Relaxed structures from a DFT study of AlCl3 adsorbed on Ir(111), with a quarter layer of O in fcc hollows (2×2)

They can include metastable forms and reference structures, such as a clean host or a free molecule. Learned potentials proposed many of the starting structures, and made any amorphous part.

A slab (AlCl3Ir64O4), relaxed in r2SCAN+rVV10 with the first 32 atoms held:
72
Lattice="10.8437 0 0 -5.4218 9.3909 0 0 0 29" pbc="T T F"
Ir 0 1.565 5
Ir 2.711 1.565 5
Ir 5.422 1.565 5
Ir 8.133 1.565 5
Ir -1.355 3.913 5
Ir 1.355 3.913 5
Ir 4.066 3.913 5
Ir 6.777 3.913 5
Ir -2.711 6.261 5
Ir 0 6.261 5
Ir 2.711 6.261 5
Ir 5.422 6.261 5
Ir -4.066 8.608 5
Ir -1.355 8.608 5
Ir 1.355 8.608 5
Ir 4.066 8.608 5
Ir 1.355 0.783 7.213
Ir 4.066 0.783 7.213
Ir 6.777 0.783 7.213
Ir 9.488 0.783 7.213
Ir 0 3.13 7.213
Ir 2.711 3.13 7.213
Ir 5.422 3.13 7.213
Ir 8.133 3.13 7.213
Ir -1.355 5.478 7.213
Ir 1.355 5.478 7.213
Ir 4.066 5.478 7.213
Ir 6.777 5.478 7.213
Ir -2.711 7.826 7.213
Ir 0 7.826 7.213
Ir 2.711 7.826 7.213
Ir 5.422 7.826 7.213
Ir 4.073 2.347 9.384
Ir 6.785 2.347 9.399
Ir -1.353 2.356 9.406
Ir 1.357 2.353 9.406
Ir -2.7 4.688 9.399
Ir -0.004 4.69 9.391
Ir 2.72 4.689 9.372
Ir 5.426 4.69 9.385
Ir -4.061 7.043 9.382
Ir -1.346 7.036 9.403
Ir 1.359 7.05 9.375
Ir 4.061 7.035 9.421
Ir -5.414 9.388 9.376
Ir -2.709 9.387 9.382
Ir 0.007 9.39 9.381
Ir 2.712 9.389 9.383
Ir 0.06 1.572 11.625
Ir 2.661 1.592 11.641
Ir 5.478 1.596 11.637
Ir 8.069 1.592 11.632
Ir 1.376 3.843 11.576
Ir 6.767 3.844 11.634
Ir -1.335 3.922 11.633
Ir 4.06 3.918 11.558
Ir -2.667 6.312 11.626
Ir -0.048 6.309 11.567
Ir 2.762 6.29 11.595
Ir 5.371 6.294 11.644
Ir -4.064 8.608 11.559
Ir -1.354 8.553 11.633
Ir 1.36 8.598 11.563
Ir 4.073 8.554 11.64
O 4.067 0.78 12.838
O 9.487 0.787 12.84
O 6.783 5.479 12.833
O 1.312 5.448 12.953
Cl -1.237 3.987 14.072
Al 0.631 5.157 14.589
Cl 0.059 7.026 15.345
Cl 1.943 3.897 15.617

A slab (AlCl3Ir64O4), relaxed in r2SCAN+rVV10 with the first 32 atoms held:
72
Lattice="10.8437 0 0 -5.4218 9.3909 0 0 0 29" pbc="T T F"
Ir 0 1.565 5
Ir 2.711 1.565 5
Ir 5.422 1.565 5
Ir 8.133 1.565 5
Ir -1.355 3.913 5
Ir 1.355 3.913 5
Ir 4.066 3.913 5
Ir 6.777 3.913 5
Ir -2.711 6.261 5
Ir 0 6.261 5
Ir 2.711 6.261 5
Ir 5.422 6.261 5
Ir -4.066 8.608 5
Ir -1.355 8.608 5
Ir 1.355 8.608 5
Ir 4.066 8.608 5
Ir 1.355 0.783 7.213
Ir 4.066 0.783 7.213
Ir 6.777 0.783 7.213
Ir 9.488 0.783 7.213
Ir 0 3.13 7.213
Ir 2.711 3.13 7.213
Ir 5.422 3.13 7.213
Ir 8.133 3.13 7.213
Ir -1.355 5.478 7.213
Ir 1.355 5.478 7.213
Ir 4.066 5.478 7.213
Ir 6.777 5.478 7.213
Ir -2.711 7.826 7.213
Ir 0 7.826 7.213
Ir 2.711 7.826 7.213
Ir 5.422 7.826 7.213
Ir 1.369 2.344 9.414
Ir 4.075 2.344 9.445
Ir -1.344 2.352 9.366
Ir 6.791 2.356 9.406
Ir -2.701 4.695 9.368
Ir 0.011 4.697 9.382
Ir 2.722 4.687 9.397
Ir 5.413 4.683 9.408
Ir -4.064 7.039 9.38
Ir 1.363 7.043 9.384
Ir 4.072 7.034 9.399
Ir -1.35 7.053 9.433
Ir -5.418 9.383 9.373
Ir -2.716 9.386 9.368
Ir 0.001 9.384 9.399
Ir 2.712 9.386 9.374
Ir -4.076 8.593 11.533
Ir 1.345 8.599 11.55
Ir 2.675 1.534 11.568
Ir 0.031 1.59 11.619
Ir 5.524 1.56 11.582
Ir 8.164 1.595 11.584
Ir 1.337 3.849 11.615
Ir -1.342 3.918 11.56
Ir 4.07 3.878 11.645
Ir 6.819 3.896 11.601
Ir -2.662 6.263 11.637
Ir -0.057 6.305 11.648
Ir 2.769 6.297 11.632
Ir 5.366 6.283 11.639
Ir 4.06 8.549 11.633
Ir -1.401 8.61 11.609
O 1.36 5.481 12.833
O 9.504 0.763 12.87
O 6.767 5.488 12.872
O 3.197 0.488 13.263
Cl 6.058 1.251 14.063
Cl 3.825 3.738 14.08
Al 3.924 1.53 14.466
Cl 3.342 1.199 16.433

A slab (Ir64O4), relaxed in r2SCAN+rVV10 with the first 32 atoms held:
68
Lattice="10.8437 0 0 -5.4218 9.3909 0 0 0 25" pbc="T T F"
Ir 0 1.565 5
Ir 2.711 1.565 5
Ir 5.422 1.565 5
Ir 8.133 1.565 5
Ir -1.355 3.913 5
Ir 1.355 3.913 5
Ir 4.066 3.913 5
Ir 6.777 3.913 5
Ir -2.711 6.261 5
Ir 0 6.261 5
Ir 2.711 6.261 5
Ir 5.422 6.261 5
Ir -4.066 8.608 5
Ir -1.355 8.608 5
Ir 1.355 8.608 5
Ir 4.066 8.608 5
Ir 1.355 0.783 7.213
Ir 4.066 0.783 7.213
Ir 6.777 0.783 7.213
Ir 9.488 0.783 7.213
Ir 0 3.13 7.213
Ir 2.711 3.13 7.213
Ir 5.422 3.13 7.213
Ir 8.133 3.13 7.213
Ir -1.355 5.478 7.213
Ir 1.355 5.478 7.213
Ir 4.066 5.478 7.213
Ir 6.777 5.478 7.213
Ir -2.711 7.826 7.213
Ir 0 7.826 7.213
Ir 2.711 7.826 7.213
Ir 5.422 7.826 7.213
Ir -1.351 2.349 9.385
Ir 1.359 2.346 9.397
Ir 4.071 2.349 9.384
Ir 6.781 2.346 9.398
Ir -2.703 4.691 9.38
Ir 0.001 4.691 9.383
Ir 2.719 4.691 9.38
Ir 5.423 4.691 9.384
Ir -4.062 7.044 9.384
Ir -1.352 7.041 9.397
Ir 1.36 7.045 9.383
Ir 4.07 7.041 9.397
Ir -5.414 9.386 9.38
Ir -2.71 9.387 9.384
Ir 0.008 9.386 9.38
Ir 2.712 9.387 9.384
Ir 0.061 1.6 11.633
Ir 2.648 1.602 11.635
Ir 5.482 1.599 11.633
Ir 8.068 1.602 11.635
Ir 1.356 3.842 11.633
Ir 6.778 3.843 11.633
Ir -1.354 3.912 11.561
Ir 4.068 3.912 11.56
Ir -2.65 6.296 11.633
Ir -0.065 6.298 11.635
Ir 2.773 6.296 11.634
Ir 5.357 6.297 11.635
Ir -1.355 8.539 11.633
Ir 4.066 8.538 11.634
Ir -4.065 8.607 11.56
Ir 1.357 8.608 11.56
O 4.065 0.783 12.828
O 9.487 0.783 12.826
O 1.355 5.478 12.824
O 6.777 5.478 12.826

A slab (AlCl3Ir64O4), relaxed in rev-vdW-DF2 with the first 32 atoms held:
72
Lattice="10.9141 0 0 -5.4571 9.4519 0 0 0 29.1885" pbc="T T F"
Ir 0 1.575 5.033
Ir 2.729 1.575 5.033
Ir 5.457 1.575 5.033
Ir 8.186 1.575 5.033
Ir -1.364 3.938 5.033
Ir 1.364 3.938 5.033
Ir 4.092 3.938 5.033
Ir 6.821 3.938 5.033
Ir -2.729 6.302 5.033
Ir 0 6.302 5.033
Ir 2.729 6.302 5.033
Ir 5.457 6.302 5.033
Ir -4.092 8.664 5.033
Ir -1.364 8.664 5.033
Ir 1.364 8.664 5.033
Ir 4.092 8.664 5.033
Ir 1.364 0.788 7.26
Ir 4.092 0.788 7.26
Ir 6.821 0.788 7.26
Ir 9.55 0.788 7.26
Ir 0 3.15 7.26
Ir 2.729 3.15 7.26
Ir 5.457 3.15 7.26
Ir 8.186 3.15 7.26
Ir -1.364 5.514 7.26
Ir 1.364 5.514 7.26
Ir 4.092 5.514 7.26
Ir 6.821 5.514 7.26
Ir -2.729 7.877 7.26
Ir 0 7.877 7.26
Ir 2.729 7.877 7.26
Ir 5.457 7.877 7.26
Ir 5.463 0 9.442
Ir 8.187 -0.001 9.444
Ir 4.098 2.362 9.445
Ir 2.736 4.721 9.434
Ir 5.462 4.721 9.446
Ir -4.088 7.088 9.443
Ir 1.367 7.095 9.437
Ir -5.451 9.45 9.437
Ir -2.727 9.449 9.444
Ir -1.362 2.372 9.468
Ir 1.366 2.368 9.473
Ir 6.828 2.362 9.466
Ir -2.718 4.719 9.46
Ir -0.005 4.721 9.452
Ir -1.356 7.083 9.472
Ir 4.088 7.082 9.488
Ir 1.384 3.875 11.646
Ir 4.086 3.944 11.632
Ir -0.043 6.347 11.642
Ir -4.091 8.664 11.634
Ir 1.369 8.654 11.636
Ir 0.056 1.578 11.697
Ir 2.684 1.599 11.713
Ir 5.509 1.604 11.709
Ir 8.126 1.599 11.705
Ir -1.344 3.946 11.706
Ir 6.81 3.876 11.707
Ir -2.692 6.35 11.698
Ir 2.775 6.329 11.665
Ir 5.414 6.331 11.716
Ir -1.364 8.614 11.706
Ir 4.1 8.616 11.712
O 4.095 0.786 12.932
O 9.548 0.792 12.936
O 6.827 5.512 12.93
O 1.315 5.483 13.047
Cl -1.25 4.014 14.159
Al 0.671 5.12 14.701
Cl 1.985 3.756 15.613
Cl 0.151 6.952 15.595

A slab (AlCl3Ir64O4), relaxed in vdW-DF2 with the first 32 atoms held:
72
Lattice="11.2731 0 0 -5.6365 9.7628 0 0 0 30.1484" pbc="T T F"
Ir 0 1.627 5.198
Ir 2.818 1.627 5.198
Ir 5.637 1.627 5.198
Ir 8.455 1.627 5.198
Ir -1.409 4.068 5.198
Ir 1.409 4.068 5.198
Ir 4.227 4.068 5.198
Ir 7.045 4.068 5.198
Ir -2.818 6.509 5.198
Ir 0 6.509 5.198
Ir 2.818 6.509 5.198
Ir 5.637 6.509 5.198
Ir -4.227 8.949 5.198
Ir -1.409 8.949 5.198
Ir 1.409 8.949 5.198
Ir 4.227 8.949 5.198
Ir 1.409 0.814 7.499
Ir 4.227 0.814 7.499
Ir 7.045 0.814 7.499
Ir 9.864 0.814 7.499
Ir 0 3.254 7.499
Ir 2.818 3.254 7.499
Ir 5.637 3.254 7.499
Ir 8.455 3.254 7.499
Ir -1.409 5.695 7.499
Ir 1.409 5.695 7.499
Ir 4.227 5.695 7.499
Ir 7.045 5.695 7.499
Ir -2.818 8.136 7.499
Ir 0 8.136 7.499
Ir 2.818 8.136 7.499
Ir 5.637 8.136 7.499
Ir 5.644 -0.001 9.74
Ir 8.457 0.001 9.745
Ir 4.234 2.439 9.745
Ir 2.829 4.875 9.732
Ir 5.642 4.878 9.747
Ir -4.225 7.322 9.745
Ir 1.41 7.328 9.737
Ir -5.629 9.759 9.739
Ir -2.819 9.76 9.743
Ir 1.408 2.447 9.769
Ir 7.05 2.443 9.77
Ir -1.409 2.45 9.774
Ir -2.805 4.874 9.764
Ir -0.003 4.88 9.752
Ir -1.403 7.317 9.765
Ir 4.218 7.316 9.79
Ir 1.438 3.96 12.033
Ir 4.222 4.074 12.004
Ir -0.086 6.588 12.033
Ir -4.228 8.947 12.002
Ir 1.414 8.938 12.008
Ir 0.106 1.662 12.102
Ir 2.736 1.678 12.117
Ir 5.723 1.676 12.118
Ir 8.348 1.679 12.111
Ir 7.037 3.955 12.114
Ir -1.38 4.08 12.081
Ir -2.731 6.585 12.102
Ir 2.894 6.552 12.084
Ir 5.528 6.563 12.129
Ir 4.221 8.841 12.127
Ir -1.404 8.861 12.112
O 9.87 0.817 13.233
O 7.05 5.707 13.226
O 4.219 0.811 13.26
O 1.346 5.66 13.396
Cl -1.16 4.214 14.697
Al 0.796 5.342 15.112
Cl 2.2 4.023 16.005
Cl 0.355 7.219 16.002
